Relaxed structures: R-3m RbTbS2(10-14) on I-42d SiO2(100)

3 cells of RbTbS2(10-14) on 3 of SiO2(100), with [20-2-1] along [011]; the film is strained by +1.8% and −3.6% in the plane and +0.7% along its normal. The learned potential PET-MAD placed the film on the substrate, for up to three pairs of terminations. DFT then relaxed up to 6 Å on each side of the interface, with the rest of the substrate held and the rest of the film rigid, and the same atoms of each slab alone.

The interface (96 O, 21 Rb, 42 S, 48 Si and 21 Tb atoms), relaxed in r2SCAN+rVV10:
228
Lattice="4.8856 7.2981 0 -9.7713 7.2981 0 0 0 53.76" pbc="T T F"
O -0.798 0.757 7.056
O -5.683 8.055 7.056
O -0.798 8.055 7.056
O 1.068 2.741 7.731
O -3.818 10.039 7.731
O 1.068 10.039 7.731
Si -0.168 1.635 8.115
Si -5.054 8.933 8.115
Si -0.168 8.933 8.115
Si -2.716 3.279 8.694
Si 2.17 3.279 8.694
Si -2.716 10.577 8.694
O -1.26 2.753 8.844
O -6.145 10.051 8.844
O -1.26 10.051 8.844
O 0.542 1.015 9.492
O -3.023 4.591 9.514
O 1.863 4.591 9.514
O -4.343 8.313 9.492
O 0.542 8.313 9.492
O -3.023 11.889 9.514
O -6.028 6.358 10.171
O -1.142 6.358 10.171
O 3.744 6.358 10.171
Si -7.282 5.525 10.723
Si -2.396 5.525 10.723
Si 2.49 5.525 10.723
Si -9.73 7.345 10.679
Si -4.845 7.345 10.679
Si 0.041 7.345 10.679
O -8.48 6.47 11.214
O -3.594 6.47 11.214
O 1.292 6.47 11.214
O -0.528 0.913 11.919
O -1.917 4.554 11.912
O 2.968 4.554 11.912
O -5.414 8.211 11.919
O -0.528 8.211 11.919
O -1.917 11.852 11.912
O -3.664 2.737 12.618
O 1.221 2.737 12.618
O -3.664 10.035 12.618
Si 0 1.825 13.145
Si -2.443 3.649 13.145
Si 2.443 3.649 13.145
Si -4.886 9.123 13.145
Si 0 9.123 13.145
Si -2.443 10.947 13.145
O -1.221 2.737 13.672
O -6.107 10.035 13.672
O -1.221 10.035 13.672
O 0.527 0.912 14.366
O -2.97 4.561 14.366
O 1.916 4.561 14.366
O -4.358 8.21 14.366
O 0.527 8.21 14.366
O -2.97 11.859 14.366
O -6.107 6.386 15.061
O -1.221 6.386 15.061
O 3.664 6.386 15.061
Si 0 0 15.588
Si -7.328 5.474 15.588
Si -2.443 5.474 15.588
Si 2.443 5.474 15.588
Si -4.886 7.298 15.588
Si 0 7.298 15.588
O -8.55 6.386 16.115
O -3.664 6.386 16.115
O 1.221 6.386 16.115
O -0.527 0.912 16.809
O -1.916 4.561 16.809
O 2.97 4.561 16.809
O -5.413 8.21 16.809
O -0.527 8.21 16.809
O -1.916 11.859 16.809
O -3.664 2.737 17.503
O 1.221 2.737 17.503
O -3.664 10.035 17.503
Si 0 1.825 18.031
Si -2.443 3.649 18.031
Si 2.443 3.649 18.031
Si -4.886 9.123 18.031
Si 0 9.123 18.031
Si -2.443 10.947 18.031
O -1.221 2.737 18.558
O -6.107 10.035 18.558
O -1.221 10.035 18.558
O 0.527 0.912 19.252
O -2.97 4.561 19.252
O 1.916 4.561 19.252
O -4.358 8.21 19.252
O 0.527 8.21 19.252
O -2.97 11.859 19.252
O -6.107 6.386 19.946
O -1.221 6.386 19.946
O 3.664 6.386 19.946
Si 0 0 20.474
Si -7.328 5.474 20.474
Si -2.443 5.474 20.474
Si 2.443 5.474 20.474
Si -4.886 7.298 20.474
Si 0 7.298 20.474
O -8.547 6.392 21.005
O -3.665 6.387 21.009
O 1.23 6.403 20.979
O -5.409 8.3 21.604
O -1.935 11.808 21.643
O -0.531 0.927 21.682
O -1.955 4.535 21.684
O 2.832 4.537 21.751
O -0.478 8.167 21.763
O -4.047 3.031 22.375
O -4.022 10.422 22.524
O 0.915 2.946 22.574
Si -0.235 1.89 22.94
Si -2.676 3.716 22.863
Si -5.017 9.201 22.877
Si -0.243 9.255 22.933
Si -2.617 11.112 22.93
Si 2.3 3.678 23.039
O -1.63 2.603 23.37
O -6.393 9.816 23.43
O -1.63 9.921 23.362
O -4.293 8.166 23.908
O -3.025 4.691 24.107
O -2.736 12.239 24.051
O 0.143 1.043 24.254
O -5.685 13.064 24.296
O 1.993 4.481 24.39
O -1.181 6.616 24.434
O 0.32 8.708 24.367
Si -4.927 14.276 25.096
Si -2.18 5.565 25.173
O -5.864 6.527 25.236
Si 0.011 7.367 25.242
Si 2.733 5.66 25.343
O 1.438 6.677 25.285
Si -4.6 7.493 25.335
Si -7.199 5.593 25.484
O -8.361 6.737 25.747
O -3.354 6.515 25.898
O -1.309 4.658 26.144
Rb -2.402 2.084 26.295
O 3.703 6.968 26.255
S -4.524 9.123 26.698
O -2.29 11.883 26.666
S 2.527 4.587 27.307
S -0.536 7.593 27.335
Tb -0.19 4.689 27.991
Tb -6.885 9.324 28.169
Rb -4.271 13.116 28.212
Tb -3.438 7.067 28.254
Rb -0.898 10.725 28.348
S 0.266 2.028 28.534
S -2.863 4.54 28.687
S -6.062 6.807 28.697
Rb 3.032 6.209 30.742
S -6.454 9.94 30.741
S 0.079 5.088 30.827
S -3.153 7.598 30.896
Rb -0.096 8.447 31.131
Tb 0.574 2.365 31.261
Tb -2.605 4.78 31.323
Tb -5.908 7.183 31.316
Rb -3.478 10.947 31.367
S -8.613 6.944 31.549
S -2.076 2.108 31.577
S -5.335 4.493 31.579
S 0.676 2.447 34.057
S -2.581 4.88 34.057
S -5.838 7.312 34.057
Tb -2.012 2.143 34.295
Tb -5.269 4.576 34.295
Rb 0.429 5.794 34.296
Tb -8.526 7.009 34.295
Rb -2.828 8.227 34.296
Rb -6.085 10.66 34.296
S 3.44 6.707 34.534
S 0.183 9.139 34.534
S -3.074 11.572 34.534
S -1.961 2.157 37.071
S -5.219 4.589 37.071
S -8.476 7.022 37.071
Rb 1.049 3.071 37.31
Rb -2.208 5.504 37.31
Tb 3.493 6.718 37.309
Rb -5.465 7.936 37.31
Tb 0.236 9.151 37.309
Tb -3.021 11.583 37.309
S 0.803 6.416 37.548
S -2.454 8.849 37.548
S -5.711 11.282 37.548
S 3.544 6.731 40.085
S 0.287 9.164 40.085
S -2.97 11.597 40.085
Rb -1.588 2.781 40.324
Rb -4.845 5.213 40.324
Tb 0.856 6.428 40.324
Rb -8.102 7.646 40.324
Tb -2.401 8.86 40.324
Tb -5.658 11.293 40.324
S 1.423 3.693 40.562
S -1.834 6.126 40.562
S -5.091 8.558 40.562
S 0.894 6.466 43.107
S -2.363 8.899 43.107
S -5.621 11.332 43.107
Tb 1.472 3.772 43.336
Tb -1.785 6.205 43.336
Tb -5.042 8.637 43.336
Rb 3.883 7.351 43.354
Rb 0.626 9.784 43.354
Rb -2.631 12.216 43.354
S -1.25 3.449 43.459
S -4.507 5.882 43.459
S -7.764 8.315 43.459
Tb -1.284 3.376 46.096
S 1.436 3.707 46.094
Tb -4.541 5.808 46.096
S -1.821 6.14 46.094
Tb -7.798 8.241 46.096
S -5.078 8.572 46.094
S -0.65 0.781 46.55
S -3.907 3.214 46.55
S -7.164 5.647 46.55
Rb 1.194 7.076 46.615
Rb -2.063 9.509 46.615
Rb -5.32 11.941 46.615

The strained slab of R-3m RbTbS2(10-14) alone (21 Rb, 42 S and 21 Tb atoms), relaxed in r2SCAN+rVV10:
84
Lattice="4.8856 7.2981 0 -9.7713 7.2981 0 0 0 32" pbc="T T F"
Rb 2.474 8.821 6.682
Rb -0.786 11.256 6.688
Rb -4.039 13.685 6.694
S 2.7 5.387 6.766
S -0.557 7.819 6.764
S -3.815 10.251 6.765
S 0.596 2.453 7.21
S -2.661 4.885 7.21
Tb 0.065 5.216 7.213
S -5.917 7.318 7.21
Tb -3.192 7.648 7.212
Tb -6.45 10.082 7.212
S 0.036 5.147 9.846
S -3.221 7.579 9.846
S -6.478 10.012 9.846
Tb 0.565 2.385 9.975
Tb -2.691 4.817 9.975
Rb 3.044 6.101 9.975
Tb -5.948 7.25 9.975
Rb -0.215 8.542 9.97
Rb -3.471 10.97 9.973
S -2.118 2.123 10.197
S -5.375 4.556 10.197
S -8.632 6.989 10.197
S 0.622 2.469 12.752
S -2.635 4.902 12.752
S -5.892 7.334 12.752
Tb -2.066 2.165 12.991
Tb -5.323 4.598 12.991
Rb 0.376 5.816 12.991
Tb -8.58 7.03 12.991
Rb -2.881 8.249 12.991
Rb -6.138 10.682 12.991
S 3.387 6.729 13.229
S 0.13 9.161 13.229
S -3.127 11.594 13.229
S -2.015 2.178 15.766
S -5.272 4.611 15.766
S -8.529 7.044 15.766
Rb 0.995 3.093 16.006
Rb -2.262 5.526 16.006
Tb 3.44 6.74 16.005
Rb -5.519 7.958 16.006
Tb 0.183 9.173 16.005
Tb -3.074 11.605 16.005
S 0.749 6.438 16.244
S -2.508 8.871 16.244
S -5.765 11.303 16.244
S 3.49 6.753 18.78
S 0.233 9.186 18.78
S -3.024 11.619 18.78
Rb -1.642 2.803 19.02
Rb -4.899 5.235 19.02
Tb 0.802 6.449 19.019
Rb -8.156 7.668 19.02
Tb -2.455 8.882 19.019
Tb -5.712 11.315 19.019
S 1.369 3.715 19.258
S -1.888 6.148 19.258
S -5.145 8.58 19.258
S 0.84 6.488 21.802
S -2.417 8.921 21.802
S -5.674 11.354 21.802
Tb 1.418 3.794 22.031
Tb -1.839 6.227 22.031
Rb 3.829 7.373 22.049
Tb -5.096 8.659 22.031
Rb 0.572 9.806 22.049
Rb -2.685 12.238 22.049
S -1.304 3.471 22.154
S -4.561 5.904 22.154
S -7.818 8.336 22.154
Tb -1.338 3.398 24.791
S 1.383 3.729 24.79
Tb -4.595 5.83 24.791
S -1.874 6.161 24.79
Tb -7.852 8.263 24.791
S -5.131 8.594 24.79
S -0.703 0.803 25.246
S -3.96 3.236 25.246
S -7.218 5.669 25.246
Rb 1.141 7.098 25.31
Rb -2.116 9.531 25.31
Rb -5.373 11.963 25.31
